Relaxed structures from a DFT study of the etch step (*O)2SiF2 + HBr(g) → (*O)SiBrF2 + *OH (HBr breaking the Si-O back bond) on α-quartz SiO2(0001) with 9.7 geminal silanols per nm²

They can include metastable forms, forms that only their symmetry keeps from distorting, and reference structures, such as a clean host or a free molecule. Many lattices were held, and may come from another functional. Learned potentials proposed many of the starting structures, and made any amorphous part.

A slab (1 Br, 2 F, 27 H, 82 O and 35 Si atoms), relaxed in r2SCAN+rVV10 with the first 56 atoms held:
147
Lattice="12.8783 0 0 -6.4392 11.153 0 0 0 25" pbc="T T F"
O 4.898 0.035 6
H 0.004 0.703 6.009
O 0.299 1.628 6
H 8.283 2.296 6.009
O 8.578 3.221 6
H 3.683 3.89 6.009
O 3.978 4.815 6
H -0.916 5.483 6.009
O -0.621 6.408 6
H 7.363 7.076 6.009
O 7.658 8.001 6
H 2.764 8.669 6.009
O 3.058 9.595 6
H -1.836 10.263 6.009
H 6.634 0.006 6.192
H 2.035 1.599 6.192
H 10.314 3.192 6.192
H 5.714 4.786 6.192
H 1.115 6.379 6.192
H -3.484 7.972 6.192
H 4.794 9.565 6.192
O 7.541 0.274 6.441
O 2.942 1.867 6.441
O -1.658 3.46 6.441
O 6.621 5.053 6.441
O 2.022 6.647 6.441
O -2.578 8.24 6.441
O 5.701 9.833 6.441
Si 4.106 0.968 7.098
Si -0.493 2.562 7.098
Si 7.786 4.155 7.098
Si 3.187 5.748 7.098
Si -1.413 7.341 7.098
Si 6.866 8.935 7.098
Si 2.267 10.528 7.098
O 9.677 0.513 7.697
O 5.077 2.107 7.697
O 0.478 3.7 7.697
O 8.757 5.293 7.697
O 4.157 6.887 7.697
O -0.442 8.48 7.697
O -5.042 10.073 7.697
O -0.869 1.538 8.291
O 7.41 3.131 8.291
O 2.81 4.724 8.291
O -1.789 6.317 8.291
O 6.49 7.911 8.291
O 1.891 9.504 8.291
O -2.709 11.097 8.291
Si 10.744 0.739 8.89
Si 6.144 2.333 8.89
Si 1.545 3.926 8.89
Si -3.054 5.519 8.89
Si 5.225 7.113 8.89
Si 0.625 8.706 8.89
Si -3.974 10.299 8.89
O 6.638 0.911 9.467
O 2.033 2.514 9.497
O 10.302 4.103 9.49
O 5.697 5.69 9.479
O 1.086 7.288 9.5
O -3.501 8.88 9.485
O 4.788 10.471 9.474
O 10.052 1.571 10.087
O 5.472 3.16 10.103
O 0.852 4.762 10.089
O 9.144 6.363 10.096
O 4.538 7.945 10.092
O -0.061 9.54 10.09
O -4.647 11.133 10.098
Si 1.737 1.474 10.699
Si 10.013 3.064 10.697
Si 5.429 4.661 10.696
Si 0.811 6.251 10.71
Si -3.773 7.856 10.706
Si 4.491 9.444 10.685
Si -0.097 11.038 10.677
O 4.872 0.116 11.306
O 0.271 1.674 11.338
O 8.553 3.284 11.349
O 3.028 9.673 11.33
O 3.967 4.853 11.359
O -0.631 6.464 11.411
O 7.662 8.094 11.394
O 7.448 0.11 11.832
O -1.733 3.276 11.83
O 6.566 4.913 11.816
O 1.959 6.471 11.829
O -2.629 8.106 11.825
O 5.615 9.674 11.822
O 2.855 1.69 11.857
Si 4.186 1.009 12.458
Si -0.436 2.58 12.479
Si 7.869 4.228 12.475
Si 3.263 5.785 12.478
Si -1.352 7.404 12.518
Si 6.902 8.994 12.504
Si 2.336 10.599 12.464
O 9.814 0.569 12.959
O 5.236 2.09 13.016
O 0.643 3.676 12.972
O 8.954 5.307 12.978
O 4.328 6.877 12.987
O -0.293 8.51 13.036
O -4.954 10.14 13.034
O 3.774 0.08 13.731
O -0.838 1.7 13.772
O 7.414 3.377 13.771
O 2.82 4.925 13.78
O -1.832 6.605 13.833
O 6.471 8.14 13.797
O 1.931 9.724 13.763
Si -3.947 10.423 14.239
Si 10.758 0.832 14.263
Si 6.19 2.458 14.28
Si 1.537 4.068 14.26
Si -3.003 5.577 14.3
Si 5.242 7.213 14.291
Si 0.698 8.822 14.28
O -2.103 4.317 14.806
F -3.423 9.116 14.942
O 4.954 10.677 14.926
O 6.966 1.219 14.967
O 2.243 2.803 15.013
O 6.006 5.955 14.955
O 1.422 7.541 14.95
H 10.36 3.484 15.117
H 0.989 6.678 15.138
H 6.559 0.367 15.22
H 1.721 2.02 15.233
H -0.353 4.773 15.199
H 5.596 5.097 15.183
H 4.515 9.836 15.152
H 8.937 1.619 15.3
O 9.897 1.781 15.286
H 4.316 3.156 15.281
O 5.269 3.343 15.307
O 0.609 4.973 15.251
H 7.991 6.193 15.341
H 3.342 7.837 15.289
O 4.294 8.047 15.326
F 1.74 0.11 15.352
O -0.126 9.739 15.365
O 8.95 6.149 15.484
H -1.041 9.494 15.547
H 3.317 1.422 17.2
Br 4.364 0.511 17.506

A slab (1 Br, 2 F, 27 H, 82 O and 35 Si atoms), relaxed in r2SCAN+rVV10 with the first 56 atoms held:
147
Lattice="12.8783 0 0 -6.4392 11.153 0 0 0 25" pbc="T T F"
O 4.898 0.035 6
H 0.004 0.703 6.009
O 0.299 1.628 6
H 8.283 2.296 6.009
O 8.578 3.221 6
H 3.683 3.89 6.009
O 3.978 4.815 6
H -0.916 5.483 6.009
O -0.621 6.408 6
H 7.363 7.076 6.009
O 7.658 8.001 6
H 2.764 8.669 6.009
O 3.058 9.595 6
H -1.836 10.263 6.009
H 6.634 0.006 6.192
H 2.035 1.599 6.192
H 10.314 3.192 6.192
H 5.714 4.786 6.192
H 1.115 6.379 6.192
H -3.484 7.972 6.192
H 4.794 9.565 6.192
O 7.541 0.274 6.441
O 2.942 1.867 6.441
O -1.658 3.46 6.441
O 6.621 5.053 6.441
O 2.022 6.647 6.441
O -2.578 8.24 6.441
O 5.701 9.833 6.441
Si 4.106 0.968 7.098
Si -0.493 2.562 7.098
Si 7.786 4.155 7.098
Si 3.187 5.748 7.098
Si -1.413 7.341 7.098
Si 6.866 8.935 7.098
Si 2.267 10.528 7.098
O 9.677 0.513 7.697
O 5.077 2.107 7.697
O 0.478 3.7 7.697
O 8.757 5.293 7.697
O 4.157 6.887 7.697
O -0.442 8.48 7.697
O -5.042 10.073 7.697
O -0.869 1.538 8.291
O 7.41 3.131 8.291
O 2.81 4.724 8.291
O -1.789 6.317 8.291
O 6.49 7.911 8.291
O 1.891 9.504 8.291
O -2.709 11.097 8.291
Si 10.744 0.739 8.89
Si 6.144 2.333 8.89
Si 1.545 3.926 8.89
Si -3.054 5.519 8.89
Si 5.225 7.113 8.89
Si 0.625 8.706 8.89
Si -3.974 10.299 8.89
O 6.696 0.916 9.431
O 2.038 2.521 9.519
O 10.276 4.106 9.507
O 5.678 5.681 9.473
O 1.066 7.283 9.505
O -3.484 8.884 9.472
O 4.828 10.495 9.51
O 10.029 1.571 10.074
O 5.463 3.144 10.104
O 0.818 4.748 10.072
O 9.141 6.391 10.095
O 4.574 7.96 10.103
O -0.073 9.54 10.075
O -4.651 11.128 10.103
Si -0.105 11.049 10.627
Si 1.727 1.47 10.711
Si 9.975 3.055 10.701
Si 5.391 4.649 10.683
Si 0.761 6.231 10.695
Si -3.739 7.886 10.714
Si 4.528 9.455 10.713
O 4.841 0.196 11.144
O 0.249 1.669 11.328
O 8.507 3.261 11.347
O 3.911 4.825 11.311
O 3.045 9.695 11.307
O -0.687 6.415 11.39
O 7.757 8.242 11.474
O 7.395 0.071 11.832
O -1.769 3.264 11.832
O 6.516 4.907 11.813
O 1.887 6.43 11.832
O -2.583 8.14 11.816
O 2.819 1.638 11.902
O 5.628 9.652 11.896
Si 4.183 0.94 12.417
Si 3.192 5.726 12.447
Si 2.31 10.593 12.435
Si -0.47 2.564 12.473
Si 7.813 4.205 12.47
Si -1.354 7.368 12.517
Si 6.863 8.919 12.632
O 9.735 0.614 12.924
O 5.219 2.006 13.031
O 0.598 3.655 12.988
O 8.911 5.28 12.956
O 4.221 6.832 12.965
O -0.252 8.429 13.022
H -3.153 10.317 13.386
O -5.162 9.949 13.614
O -2.516 11.012 13.604
O 6.414 7.836 13.718
O 1.961 9.681 13.725
O -0.889 1.673 13.752
O 7.34 3.381 13.776
O 2.791 4.864 13.753
O -1.888 6.59 13.824
Si 10.693 0.825 14.223
Si 6.161 2.404 14.292
Si 1.512 4.028 14.27
Si -3.056 5.551 14.282
Si 5.118 7.071 14.295
Si 0.701 8.827 14.267
O -2.158 4.297 14.802
O 4.881 10.617 14.795
O 7.016 1.21 14.972
O 2.241 2.78 15.012
O 5.803 5.8 15.004
O 1.397 7.592 15.045
H -1.11 9.897 15.011
H 10.31 3.466 15.122
H 4.434 9.795 15.076
H 6.669 0.32 15.2
H -0.358 4.773 15.212
H 5.395 4.943 15.239
H 0.974 6.722 15.208
Si -5.154 10.025 15.241
H 8.891 1.583 15.299
O 9.858 1.73 15.297
H 1.737 2.024 15.34
H 4.239 2.996 15.291
O 5.192 3.194 15.348
O 0.603 4.963 15.254
H 7.913 6.089 15.326
H 3.263 7.821 15.274
O 4.223 8.003 15.293
O -0.176 9.795 15.258
O 8.874 6.138 15.445
F 1.094 0.389 15.654
F 6.665 9.177 16.024
Br -3.288 9.342 16.149

A slab (1 Br, 2 F, 27 H, 82 O and 35 Si atoms), relaxed in r2SCAN+rVV10 with the first 56 atoms held:
147
Lattice="12.8783 0 0 -6.4392 11.153 0 0 0 25" pbc="T T F"
O 4.898 0.035 6
H 0.004 0.703 6.009
O 0.299 1.628 6
H 8.283 2.296 6.009
O 8.578 3.221 6
H 3.683 3.89 6.009
O 3.978 4.815 6
H -0.916 5.483 6.009
O -0.621 6.408 6
H 7.363 7.076 6.009
O 7.658 8.001 6
H 2.764 8.669 6.009
O 3.058 9.595 6
H -1.836 10.263 6.009
H 6.634 0.006 6.192
H 2.035 1.599 6.192
H 10.314 3.192 6.192
H 5.714 4.786 6.192
H 1.115 6.379 6.192
H -3.484 7.972 6.192
H 4.794 9.565 6.192
O 7.541 0.274 6.441
O 2.942 1.867 6.441
O -1.658 3.46 6.441
O 6.621 5.053 6.441
O 2.022 6.647 6.441
O -2.578 8.24 6.441
O 5.701 9.833 6.441
Si 4.106 0.968 7.098
Si -0.493 2.562 7.098
Si 7.786 4.155 7.098
Si 3.187 5.748 7.098
Si -1.413 7.341 7.098
Si 6.866 8.935 7.098
Si 2.267 10.528 7.098
O 9.677 0.513 7.697
O 5.077 2.107 7.697
O 0.478 3.7 7.697
O 8.757 5.293 7.697
O 4.157 6.887 7.697
O -0.442 8.48 7.697
O -5.042 10.073 7.697
O -0.869 1.538 8.291
O 7.41 3.131 8.291
O 2.81 4.724 8.291
O -1.789 6.317 8.291
O 6.49 7.911 8.291
O 1.891 9.504 8.291
O -2.709 11.097 8.291
Si 10.744 0.739 8.89
Si 6.144 2.333 8.89
Si 1.545 3.926 8.89
Si -3.054 5.519 8.89
Si 5.225 7.113 8.89
Si 0.625 8.706 8.89
Si -3.974 10.299 8.89
O 6.638 0.91 9.466
O 2.031 2.513 9.498
O 10.297 4.103 9.495
O 5.7 5.691 9.484
O 1.099 7.288 9.49
O -3.493 8.884 9.49
O 4.788 10.47 9.471
O 10.053 1.571 10.088
O 5.469 3.158 10.101
O 0.856 4.765 10.09
O 9.146 6.367 10.098
O 4.534 7.943 10.09
O -0.063 9.536 10.091
O -4.656 11.133 10.094
Si 1.729 1.473 10.699
Si 10.009 3.062 10.7
Si 5.42 4.658 10.694
Si 0.822 6.257 10.704
Si -3.768 7.862 10.712
Si 4.48 9.442 10.679
Si -0.105 11.036 10.674
O 4.861 0.116 11.292
O 0.262 1.682 11.334
O 3.956 4.851 11.346
O 3.012 9.673 11.311
O 8.547 3.28 11.352
O -0.621 6.485 11.394
O 7.669 8.115 11.399
O 7.434 0.107 11.835
O -1.743 3.279 11.839
O 6.549 4.897 11.827
O 1.966 6.481 11.826
O -2.628 8.102 11.837
O 5.594 9.668 11.826
O 2.844 1.681 11.859
Si 4.172 0.993 12.457
Si -0.443 2.578 12.484
Si 7.845 4.201 12.483
Si 3.262 5.78 12.475
Si -1.341 7.404 12.518
Si 6.892 9.01 12.505
Si 2.323 10.589 12.454
O 9.802 0.558 12.95
O 5.217 2.076 13.02
O 0.627 3.676 12.986
O 8.914 5.291 13.005
O 4.343 6.855 12.988
O -5 10.184 13.041
O -0.296 8.501 13.072
O 3.773 0.045 13.716
O 1.93 9.706 13.75
O -0.853 1.689 13.768
O 7.401 3.339 13.774
O 2.815 4.917 13.769
O -1.812 6.545 13.8
O 6.478 8.137 13.793
Si -3.952 10.398 14.229
Si 10.747 0.815 14.254
Si 6.166 2.433 14.289
Si 1.55 4.044 14.264
Si -2.985 5.539 14.275
Si 5.257 7.199 14.288
Si 0.712 8.807 14.308
O -2.134 4.274 14.823
F -3.477 9.03 14.842
O 4.944 10.659 14.914
O 6.924 1.19 14.988
O 2.295 2.779 14.97
O 6.043 5.951 14.955
O 1.44 7.514 14.954
H 10.323 3.432 15.112
H 4.505 9.82 15.145
H 6.535 0.326 15.233
H 5.63 5.095 15.189
H 1 6.663 15.169
H 8.922 1.584 15.3
O 9.88 1.757 15.281
H 4.303 3.155 15.3
O 5.26 3.33 15.316
H -0.32 4.74 15.259
O 0.641 4.926 15.292
H 3.355 7.804 15.295
O 4.306 8.02 15.331
F 1.816 0.053 15.412
H 1.797 2.05 15.36
H 8.036 6.257 15.35
O -0.066 9.726 15.415
O 8.999 6.182 15.479
H -0.688 9.262 16.001
H -2.867 7.078 16.578
Br -1.742 7.546 17.39

A slab (1 Br, 2 F, 27 H, 82 O and 35 Si atoms), relaxed in r2SCAN+rVV10 with the first 56 atoms held:
147
Lattice="12.8783 0 0 -6.4392 11.153 0 0 0 25" pbc="T T F"
O 4.898 0.035 6
H 0.004 0.703 6.009
O 0.299 1.628 6
H 8.283 2.296 6.009
O 8.578 3.221 6
H 3.683 3.89 6.009
O 3.978 4.815 6
H -0.916 5.483 6.009
O -0.621 6.408 6
H 7.363 7.076 6.009
O 7.658 8.001 6
H 2.764 8.669 6.009
O 3.058 9.595 6
H -1.836 10.263 6.009
H 6.634 0.006 6.192
H 2.035 1.599 6.192
H 10.314 3.192 6.192
H 5.714 4.786 6.192
H 1.115 6.379 6.192
H -3.484 7.972 6.192
H 4.794 9.565 6.192
O 7.541 0.274 6.441
O 2.942 1.867 6.441
O -1.658 3.46 6.441
O 6.621 5.053 6.441
O 2.022 6.647 6.441
O -2.578 8.24 6.441
O 5.701 9.833 6.441
Si 4.106 0.968 7.098
Si -0.493 2.562 7.098
Si 7.786 4.155 7.098
Si 3.187 5.748 7.098
Si -1.413 7.341 7.098
Si 6.866 8.935 7.098
Si 2.267 10.528 7.098
O 9.677 0.513 7.697
O 5.077 2.107 7.697
O 0.478 3.7 7.697
O 8.757 5.293 7.697
O 4.157 6.887 7.697
O -0.442 8.48 7.697
O -5.042 10.073 7.697
O -0.869 1.538 8.291
O 7.41 3.131 8.291
O 2.81 4.724 8.291
O -1.789 6.317 8.291
O 6.49 7.911 8.291
O 1.891 9.504 8.291
O -2.709 11.097 8.291
Si 10.744 0.739 8.89
Si 6.144 2.333 8.89
Si 1.545 3.926 8.89
Si -3.054 5.519 8.89
Si 5.225 7.113 8.89
Si 0.625 8.706 8.89
Si -3.974 10.299 8.89
O 6.638 0.91 9.465
O 2.03 2.513 9.498
O 10.297 4.103 9.495
O 5.702 5.692 9.483
O 1.098 7.288 9.491
O -3.493 8.884 9.489
O 4.787 10.469 9.471
O 10.053 1.571 10.088
O 5.47 3.158 10.101
O 0.856 4.765 10.091
O 9.146 6.368 10.098
O 4.531 7.942 10.089
O -0.063 9.536 10.091
O -4.656 11.132 10.094
Si 1.728 1.472 10.699
Si 10.01 3.062 10.7
Si 5.422 4.658 10.693
Si 0.822 6.257 10.705
Si -3.767 7.862 10.712
Si 4.477 9.441 10.678
Si -0.106 11.037 10.673
O 4.86 0.117 11.29
O 0.26 1.679 11.333
O 3.957 4.852 11.344
O 3.009 9.673 11.308
O 8.548 3.28 11.351
O -0.619 6.484 11.398
O 7.669 8.117 11.4
O 7.433 0.109 11.835
O -1.742 3.279 11.838
O 6.549 4.898 11.826
O 1.968 6.482 11.825
O -2.626 8.102 11.837
O 5.59 9.666 11.825
O 2.844 1.681 11.859
Si 4.171 0.992 12.456
Si -0.443 2.577 12.483
Si 7.846 4.201 12.482
Si 3.265 5.78 12.473
Si -1.341 7.405 12.52
Si 6.891 9.013 12.503
Si 2.322 10.59 12.453
O 9.803 0.559 12.948
O 5.216 2.074 13.021
O 0.629 3.675 12.983
O 8.916 5.291 13.003
O 4.346 6.854 12.987
O -5.005 10.192 13.034
O -0.296 8.501 13.074
O 3.772 0.042 13.714
O 1.931 9.709 13.75
O -0.853 1.691 13.769
O 7.401 3.34 13.773
O 2.818 4.915 13.766
O -1.813 6.548 13.803
O 6.479 8.142 13.793
Si -3.954 10.395 14.222
Si 10.746 0.817 14.253
Si 6.166 2.434 14.288
Si 1.551 4.043 14.26
Si -2.986 5.54 14.275
Si 5.259 7.202 14.287
Si 0.715 8.807 14.309
O -2.133 4.277 14.825
F -3.484 9.018 14.82
O 1.447 7.513 14.949
O 4.94 10.661 14.917
O 6.925 1.192 14.989
O 2.294 2.778 14.969
O 6.047 5.955 14.955
H 10.325 3.434 15.113
H 4.503 9.821 15.145
H 6.538 0.327 15.233
H 5.634 5.099 15.188
H 1.008 6.662 15.164
H 8.919 1.587 15.298
O 9.877 1.761 15.278
H 4.304 3.158 15.3
O 5.261 3.334 15.313
H -0.318 4.743 15.252
O 0.642 4.928 15.286
H 8.031 6.253 15.348
H 3.353 7.804 15.29
O 4.304 8.021 15.328
F 1.818 0.042 15.411
H 1.793 2.057 15.369
O -0.061 9.724 15.419
O 8.994 6.181 15.477
H -0.693 9.264 15.999
H -2.905 7.103 16.568
Br -1.815 7.615 17.403

A slab (1 Br, 2 F, 27 H, 82 O and 35 Si atoms), relaxed in r2SCAN+rVV10 with the first 56 atoms held:
147
Lattice="12.8783 0 0 -6.4392 11.153 0 0 0 25" pbc="T T F"
O 4.898 0.035 6
H 0.004 0.703 6.009
O 0.299 1.628 6
H 8.283 2.296 6.009
O 8.578 3.221 6
H 3.683 3.89 6.009
O 3.978 4.815 6
H -0.916 5.483 6.009
O -0.621 6.408 6
H 7.363 7.076 6.009
O 7.658 8.001 6
H 2.764 8.669 6.009
O 3.058 9.595 6
H -1.836 10.263 6.009
H 6.634 0.006 6.192
H 2.035 1.599 6.192
H 10.314 3.192 6.192
H 5.714 4.786 6.192
H 1.115 6.379 6.192
H -3.484 7.972 6.192
H 4.794 9.565 6.192
O 7.541 0.274 6.441
O 2.942 1.867 6.441
O -1.658 3.46 6.441
O 6.621 5.053 6.441
O 2.022 6.647 6.441
O -2.578 8.24 6.441
O 5.701 9.833 6.441
Si 4.106 0.968 7.098
Si -0.493 2.562 7.098
Si 7.786 4.155 7.098
Si 3.187 5.748 7.098
Si -1.413 7.341 7.098
Si 6.866 8.935 7.098
Si 2.267 10.528 7.098
O 9.677 0.513 7.697
O 5.077 2.107 7.697
O 0.478 3.7 7.697
O 8.757 5.293 7.697
O 4.157 6.887 7.697
O -0.442 8.48 7.697
O -5.042 10.073 7.697
O -0.869 1.538 8.291
O 7.41 3.131 8.291
O 2.81 4.724 8.291
O -1.789 6.317 8.291
O 6.49 7.911 8.291
O 1.891 9.504 8.291
O -2.709 11.097 8.291
Si 10.744 0.739 8.89
Si 6.144 2.333 8.89
Si 1.545 3.926 8.89
Si -3.054 5.519 8.89
Si 5.225 7.113 8.89
Si 0.625 8.706 8.89
Si -3.974 10.299 8.89
O 6.633 0.912 9.467
O 2.042 2.518 9.502
O 10.317 4.097 9.464
O 5.685 5.688 9.489
O 1.094 7.299 9.526
O -3.503 8.877 9.481
O 4.791 10.473 9.473
O 10.028 1.561 10.075
O 5.472 3.158 10.106
O 0.847 4.765 10.082
O 9.149 6.357 10.1
O 4.542 7.946 10.095
O -0.069 9.551 10.086
O -4.637 11.138 10.103
Si 1.747 1.481 10.706
Si 9.981 3.061 10.658
Si 5.412 4.656 10.703
Si 0.81 6.245 10.723
Si -3.771 7.854 10.704
Si 4.497 9.445 10.683
Si -0.096 11.046 10.685
O 0.271 1.692 11.329
O 8.51 3.317 11.259
O 3.037 9.67 11.334
O 4.895 0.152 11.354
O 3.948 4.83 11.365
O -0.642 6.457 11.404
O 7.659 8.084 11.383
O 7.467 0.122 11.823
O -1.8 3.246 11.824
O 6.535 4.912 11.839
O -2.628 8.109 11.821
O 5.626 9.682 11.814
O 2.856 1.701 11.873
O 1.944 6.432 11.865
Si -0.474 2.595 12.446
Si 7.865 4.221 12.436
Si 4.186 1.037 12.505
Si 3.239 5.72 12.515
Si -1.357 7.396 12.515
Si 6.904 8.985 12.495
Si 2.346 10.605 12.461
O 0.536 3.763 12.91
O 8.95 5.297 12.947
O 9.83 0.571 12.955
O -0.283 8.49 13.031
O -4.939 10.115 13.033
O 5.208 2.125 13.107
O 4.299 6.798 13.055
O 7.479 3.305 13.704
O 3.759 0.095 13.762
O -0.822 1.714 13.762
O 2.78 4.811 13.786
O -1.847 6.596 13.825
O 6.455 8.122 13.772
O 1.929 9.737 13.761
Si 1.417 4.073 14.225
Si -3.93 10.375 14.244
Si 10.781 0.826 14.255
Si 6.261 2.442 14.308
Si -3.027 5.571 14.282
Si 5.247 7.195 14.314
Si 0.707 8.817 14.272
O -2.128 4.314 14.8
F -3.338 9.052 14.867
O 4.998 10.67 14.893
O 6.982 1.162 14.977
H 1.179 1.983 15.018
O 1.852 2.678 14.972
O 6.047 5.976 15.002
O 1.441 7.55 14.952
H 10.339 3.482 15.118
H 1 6.688 15.134
H 4.567 9.831 15.142
H 6.577 0.291 15.172
H -0.404 4.847 15.211
O 0.56 5.044 15.214
H 5.687 5.095 15.244
H 8.969 1.573 15.329
O 9.925 1.755 15.299
H 7.954 6.179 15.318
H 3.359 7.857 15.306
O 4.313 8.06 15.339
O -0.135 9.73 15.349
O 5.537 3.405 15.407
F -4.695 11.108 15.412
O 8.917 6.144 15.456
H -1.036 9.448 15.546
H 5.049 2.996 16.145
H 2.755 2.321 16.368
Br 3.574 1.932 17.521

A slab (1 Br, 2 F, 27 H, 82 O and 35 Si atoms), relaxed in r2SCAN+rVV10 with the first 56 atoms held:
147
Lattice="12.8783 0 0 -6.4392 11.153 0 0 0 25" pbc="T T F"
O 4.898 0.035 6
H 0.004 0.703 6.009
O 0.299 1.628 6
H 8.283 2.296 6.009
O 8.578 3.221 6
H 3.683 3.89 6.009
O 3.978 4.815 6
H -0.916 5.483 6.009
O -0.621 6.408 6
H 7.363 7.076 6.009
O 7.658 8.001 6
H 2.764 8.669 6.009
O 3.058 9.595 6
H -1.836 10.263 6.009
H 6.634 0.006 6.192
H 2.035 1.599 6.192
H 10.314 3.192 6.192
H 5.714 4.786 6.192
H 1.115 6.379 6.192
H -3.484 7.972 6.192
H 4.794 9.565 6.192
O 7.541 0.274 6.441
O 2.942 1.867 6.441
O -1.658 3.46 6.441
O 6.621 5.053 6.441
O 2.022 6.647 6.441
O -2.578 8.24 6.441
O 5.701 9.833 6.441
Si 4.106 0.968 7.098
Si -0.493 2.562 7.098
Si 7.786 4.155 7.098
Si 3.187 5.748 7.098
Si -1.413 7.341 7.098
Si 6.866 8.935 7.098
Si 2.267 10.528 7.098
O 9.677 0.513 7.697
O 5.077 2.107 7.697
O 0.478 3.7 7.697
O 8.757 5.293 7.697
O 4.157 6.887 7.697
O -0.442 8.48 7.697
O -5.042 10.073 7.697
O -0.869 1.538 8.291
O 7.41 3.131 8.291
O 2.81 4.724 8.291
O -1.789 6.317 8.291
O 6.49 7.911 8.291
O 1.891 9.504 8.291
O -2.709 11.097 8.291
Si 10.744 0.739 8.89
Si 6.144 2.333 8.89
Si 1.545 3.926 8.89
Si -3.054 5.519 8.89
Si 5.225 7.113 8.89
Si 0.625 8.706 8.89
Si -3.974 10.299 8.89
O 6.638 0.911 9.465
O 2.035 2.514 9.496
O 10.303 4.102 9.488
O 5.695 5.69 9.483
O 1.086 7.287 9.499
O -3.502 8.88 9.485
O 4.788 10.472 9.475
O 10.051 1.571 10.086
O 5.472 3.16 10.103
O 0.853 4.761 10.091
O 9.145 6.362 10.096
O 4.538 7.946 10.092
O -0.061 9.539 10.09
O -4.646 11.134 10.099
Si 1.739 1.475 10.699
Si 10.012 3.064 10.694
Si 5.428 4.66 10.699
Si 0.813 6.25 10.709
Si -3.771 7.856 10.707
Si 4.493 9.444 10.686
Si -0.096 11.038 10.675
O 4.873 0.118 11.305
O 0.273 1.677 11.337
O 8.552 3.287 11.345
O 3.032 9.675 11.334
O 3.968 4.85 11.365
O -0.629 6.461 11.411
O 7.665 8.092 11.398
O 7.45 0.113 11.828
O -1.736 3.276 11.829
O 6.566 4.911 11.82
O 1.963 6.473 11.826
O -2.625 8.106 11.823
O 5.62 9.675 11.821
O 2.856 1.691 11.858
Si 4.189 1.012 12.456
Si -0.438 2.581 12.477
Si 7.872 4.227 12.474
Si 3.263 5.785 12.482
Si -1.349 7.403 12.516
Si 6.904 8.994 12.507
Si 2.337 10.604 12.463
O 9.812 0.576 12.959
O 5.239 2.094 13.013
O 0.637 3.682 12.97
O 8.955 5.307 12.978
O 4.328 6.874 12.993
O -0.287 8.508 13.031
O -4.951 10.139 13.038
O 3.779 0.084 13.731
O -0.836 1.7 13.769
O 7.423 3.37 13.769
O 2.81 4.93 13.784
O -1.83 6.606 13.832
O 6.472 8.139 13.798
O 1.928 9.733 13.764
Si -3.943 10.428 14.24
Si 10.761 0.832 14.262
Si 6.197 2.454 14.276
Si 1.524 4.078 14.26
Si -3.003 5.579 14.3
Si 5.244 7.211 14.295
Si 0.7 8.824 14.278
O -2.103 4.319 14.807
F -3.415 9.124 14.948
O 4.958 10.672 14.915
O 6.959 1.206 14.964
O 2.22 2.817 15.031
O 6.01 5.954 14.959
O 1.422 7.545 14.952
H 10.361 3.486 15.121
H 0.988 6.684 15.141
H 6.558 0.347 15.2
H 1.727 2.007 15.22
H -0.363 4.782 15.206
H 5.602 5.096 15.189
H 4.519 9.836 15.154
H 8.946 1.614 15.314
O 9.905 1.779 15.291
H 4.342 3.128 15.331
O 5.288 3.342 15.308
O 0.6 4.984 15.252
H 7.992 6.195 15.345
H 3.345 7.836 15.298
O 4.297 8.046 15.332
F 1.759 0.121 15.356
O -0.131 9.74 15.359
O 8.953 6.159 15.482
H -1.014 9.438 15.601
H 2.666 2.74 17.214
Br 3.267 1.975 18.256
